Relaxed crystal structures

Na11O4N (I4/m), relaxed in r2SCAN:
{"group": "I4/m", "cell": {"a": 8.851, "c": 5.673}, "sites": [["Na", "16i", 0.1063, 0.2125, 0.232], ["Na", "4d", 0, 0.5, 0.25], ["Na", "2b", 0, 0, 0.5], ["N", "2a", 0, 0, 0], ["O", "8h", 0.2096, 0.4133, 0]]}
